Relaxed structures from a DFT study of interstitial O in a stack of amorphous ZrO2 between TiN(001) electrodes with 5.2 more O per nm²

They can include metastable forms and reference structures, such as a clean host or a free molecule. Learned potentials proposed many of the starting structures, and made any amorphous part.

A periodic cell (N65O116Ti65Zr52), relaxed in r2SCAN:
298
Lattice="10.79 0 0 0 10.79 0 -0.3467 -0.4592 28.3002" pbc="T T T"
Ti 5.796 1.73 0.004
Ti 5.006 5.898 0.023
Ti 2.442 7.563 0.012
Ti 6.653 8.315 0.012
N 7.878 2.118 0.118
N 1.238 2.965 0.122
N 2.901 5.498 0.087
N 7.067 6.271 0.147
N 0.41 7.172 0.069
N 8.724 8.768 0.144
Ti 4.131 9.977 0.113
N 6.204 10.404 0.098
N 10.277 0.498 0.175
N 3.732 1.305 0.203
N 5.414 3.781 0.154
N 9.568 4.587 0.158
N 4.544 7.931 0.218
N 2.057 9.587 0.197
N 3.309 3.384 2.145
N 0.827 5.042 2.141
N 8.289 0.051 2.169
Ti 10.369 0.458 2.172
N 1.642 0.887 2.172
Ti 3.695 1.312 2.222
N 5.808 1.708 2.163
Ti 7.91 2.138 2.209
N 9.957 2.54 2.175
Ti 1.212 2.932 2.205
Ti 5.42 3.787 2.226
N 7.479 4.196 2.181
Ti 9.551 4.607 2.186
Ti 2.881 5.445 2.215
N 4.979 5.86 2.177
Ti 7.083 6.263 2.23
N 9.138 6.692 2.156
Ti 0.39 7.14 2.182
N 2.468 7.527 2.151
Ti 4.555 7.924 2.236
N 6.645 8.349 2.17
Ti 8.75 8.783 2.186
N -0.011 9.195 2.211
Ti 2.015 9.624 2.231
N 4.137 10.012 2.203
Ti 6.236 10.426 2.229
Ti 8.298 0.047 4.317
N 10.373 0.468 4.312
N 3.728 1.294 4.334
Ti 5.813 1.705 4.297
N 7.885 2.123 4.304
Ti 9.96 2.535 4.319
N 1.241 2.959 4.319
Ti 3.313 3.377 4.31
N 5.395 3.786 4.315
Ti 7.479 4.194 4.33
N 9.547 4.615 4.308
Ti 0.826 5.038 4.313
N 2.897 5.448 4.314
Ti 4.976 5.865 4.304
N 7.059 6.274 4.328
Ti 9.138 6.695 4.294
N 0.409 7.111 4.315
Ti 2.472 7.525 4.319
N 4.564 7.935 4.338
Ti 6.649 8.351 4.284
N 8.712 8.763 4.312
N 2.069 9.599 4.347
Ti 4.15 10.006 4.29
N 6.224 10.422 4.32
Ti 1.648 0.879 4.364
Ti -0.01 9.184 4.363
N 8.293 0.048 6.441
Ti 10.376 0.476 6.431
N 5.812 1.712 6.447
Ti 7.892 2.118 6.395
N 9.962 2.536 6.449
Ti 1.237 2.955 6.418
Ti 5.383 3.777 6.398
Ti 9.554 4.619 6.437
Ti 2.898 5.463 6.414
N 4.982 5.855 6.449
Ti 7.079 6.275 6.429
N 9.121 6.689 6.449
Ti 0.363 7.087 6.441
Ti 8.675 8.744 6.428
Ti 2.129 9.598 6.449
N 4.156 10.003 6.447
Ti 6.188 10.412 6.432
N 1.667 0.877 6.487
Ti 3.751 1.27 6.451
N 3.314 3.37 6.471
N 7.47 4.189 6.457
N 0.831 5.03 6.47
N 2.486 7.522 6.477
Ti 4.61 7.951 6.454
N 6.643 8.343 6.459
N 0.002 9.177 6.476
N 9.552 4.584 8.444
N 4.58 7.903 8.445
N 10.348 0.477 8.453
N 3.771 1.298 8.495
N 7.898 2.108 8.481
N 5.38 3.784 8.47
N 2.911 5.457 8.497
N 7.068 6.208 8.497
N 0.366 7.091 8.529
N 8.715 8.799 8.457
N 6.216 10.458 8.453
N 1.232 2.945 8.589
Ti 7.503 4.133 8.636
Ti -0.066 9.167 8.62
N 2.128 9.604 8.63
Ti 8.283 0.09 8.674
Ti 1.67 0.868 8.661
Ti 3.344 3.381 8.707
Ti 0.806 5.061 8.738
Ti 4.977 5.819 8.736
Ti 2.526 7.511 8.691
Ti 5.77 1.761 8.776
Ti 9.957 2.527 8.82
Ti 9.026 6.71 9.026
Ti 6.689 8.321 9.041
Ti 4.381 9.941 9.11
O 7.757 7.65 10.438
O 5.61 9.014 10.437
O 8.095 0.116 10.495
O 1.479 0.865 10.499
O 7.586 3.921 10.493
O 5.104 5.877 10.55
O 2.644 7.699 10.538
O -0.022 9.28 10.467
O 5.859 1.957 10.594
O 3.254 3.278 10.571
O 0.919 4.896 10.57
O 9.98 2.552 10.653
O 9.292 5.923 10.661
O 3.836 10.524 10.852
Zr 1.978 9.645 11.138
Zr 1.305 2.892 11.297
Zr 7.252 5.692 11.542
Zr 7.861 2.016 11.645
Zr 9.132 9.493 11.878
Zr 3.864 6.705 12.103
Zr 4.585 2.786 12.237
Zr 10.579 5.754 12.242
Zr 5.41 9.914 12.328
O 9.247 0.601 12.536
O 10.075 7.739 12.494
O 7.296 9.075 12.531
O 6.181 4.067 12.609
O 2.545 1.971 12.695
O 3.734 8.671 12.72
O 6.129 1.03 12.85
O 5.964 6.739 12.8
O 3.648 4.702 12.903
O 1.761 6.707 12.854
O 1.039 9.962 12.869
O 0.826 4.066 12.976
O 8.679 5.262 13.025
O 8.339 2.608 13.549
O 4 0.023 13.946
Zr 2.032 0.642 14.184
Zr 0.369 8.276 14.191
O 9.234 9.358 14.174
O 4.663 2.811 14.277
Zr 2.057 5.251 14.336
O 3.915 6.627 14.272
Zr 5.323 5.005 14.425
Zr 7.375 8.036 14.433
O 5.79 9.187 14.419
Zr 9.124 0.864 14.548
O 0.088 6.149 14.479
O 0.256 1.471 14.669
Zr 8.36 4.241 14.919
O 7.063 6.062 14.932
Zr 3.825 8.726 14.951
Zr 5.38 1.086 15.111
O 1.935 9.448 15.132
O 7.331 0.784 15.671
O 6.62 3.783 15.787
O 2.42 1.49 15.995
O 9.24 2.612 16.013
O 1.015 4.188 16.03
O 2.111 6.666 15.953
O -0.186 8.104 16.103
O 4.289 4.932 16.295
O 9.131 5.464 16.426
O 9.747 0.031 16.532
O 4.614 7.737 16.549
O 4.539 10.298 16.459
O 7.355 8.18 16.557
Zr 0.531 2.305 16.659
Zr 0.253 6.121 16.73
O 4.847 2.006 16.829
Zr 8.334 1.128 17.523
Zr 5.49 3.741 17.649
Zr 3.401 6.406 17.558
Zr 0.14 9.427 17.654
Zr 8.112 6.613 17.806
Zr 5.683 9.05 17.776
O 1.121 0.458 17.863
Zr 3.294 0.987 17.907
O 10.039 7.446 18.329
O 2.012 8.733 18.284
O 7.024 -0.172 18.421
O 9.949 2.166 18.447
O 1.471 5.915 18.419
O 1.919 2.666 18.521
O 7.231 2.664 18.453
O 6.663 5.389 18.526
O 4.096 4.901 18.814
O 4.502 7.661 19.003
O 4.473 10.34 19.011
O 9.389 5.181 19.078
O 4.473 2.279 19.189
O 7.205 7.914 19.176
O 9.881 10.141 19.29
Zr 0.406 1.203 19.803
O 2.358 0.38 20.017
Zr 2.984 3.662 20.004
Zr 8.31 3.698 19.954
Zr 0.096 6.404 20.015
Zr 3.044 9.031 20.007
Zr 6 0.933 20.122
Zr 5.868 6.599 20.42
Zr 8.212 9.302 20.471
O 8.013 0.638 20.762
O 1.314 8.013 20.8
O 6.214 9.711 20.838
O 6.568 2.791 20.927
O 1.894 5.208 21.049
O 9.491 7.67 21.021
O 1.406 2.572 21.146
O 9.646 2.679 21.131
O 7.482 5.202 21.139
O 4.781 5.238 21.5
O 4.209 7.731 21.452
O 10.161 5.322 21.614
O 0.225 0.237 21.725
O 3.793 2.938 21.69
O 4.894 0.687 21.856
O 6.857 7.566 21.872
Zr 2.833 1.098 22.006
O 3.008 9.794 22.036
Zr 3.067 6.212 22.413
Zr 0.4 8.97 22.388
O 8.939 9.668 22.425
Zr 9.05 1.097 22.479
Zr 5.747 3.644 22.539
Zr 0.445 3.905 22.493
Zr 8.472 6.403 22.563
Zr 5.142 9.464 22.553
O 7.686 2.406 23.412
O 1.982 7.644 23.381
O 10.089 7.681 23.641
O 10.337 2.515 23.716
O 2.113 1.725 23.817
O 1.666 4.945 23.782
O 6.863 4.959 23.823
O 9.593 5.053 24.033
O 4.104 5.585 24.042
O 6.665 9.887 23.978
O 4.871 2.77 24.085
O 1.153 9.963 24.086
O 4.073 -0.239 24.35
O 7.661 7.331 24.3
O 4.69 8.131 24.278
O 9.475 0.219 24.371
Zr 8.59 9.168 24.567
Zr 8.515 3.493 24.829
Zr 2.682 8.878 24.838
Zr 5.843 6.459 24.907
Zr 0.453 0.999 24.981
Zr 3.763 1.69 25.202
Zr 10.477 6.436 25.384
Zr 2.753 5.143 25.613
Zr 5.66 9.837 25.774
O 1.998 7.115 26.132
O 9.893 8.281 26.092
O 2.004 1.12 26.322
O 9.724 2.222 26.261
O 0.685 4.792 26.322
O 7.746 10.133 26.346
O 5.319 1.013 26.424
O 3.163 3.332 26.375
O 7.192 3.655 26.351
O 4.66 5.627 26.448
O 8.878 5.876 26.43
O 6.194 7.896 26.447
O 3.74 9.38 26.555
O 0.48 10.198 26.585
Ti -0.335 8.907 27.798
Ti 1.342 0.415 27.984
Ti 9.605 2.114 28.08
Ti 7.107 3.719 28.11
Ti 7.914 -0.413 28.168
Ti 0.494 4.556 28.17
Ti 8.788 6.231 28.21
Ti 2.964 2.926 28.289
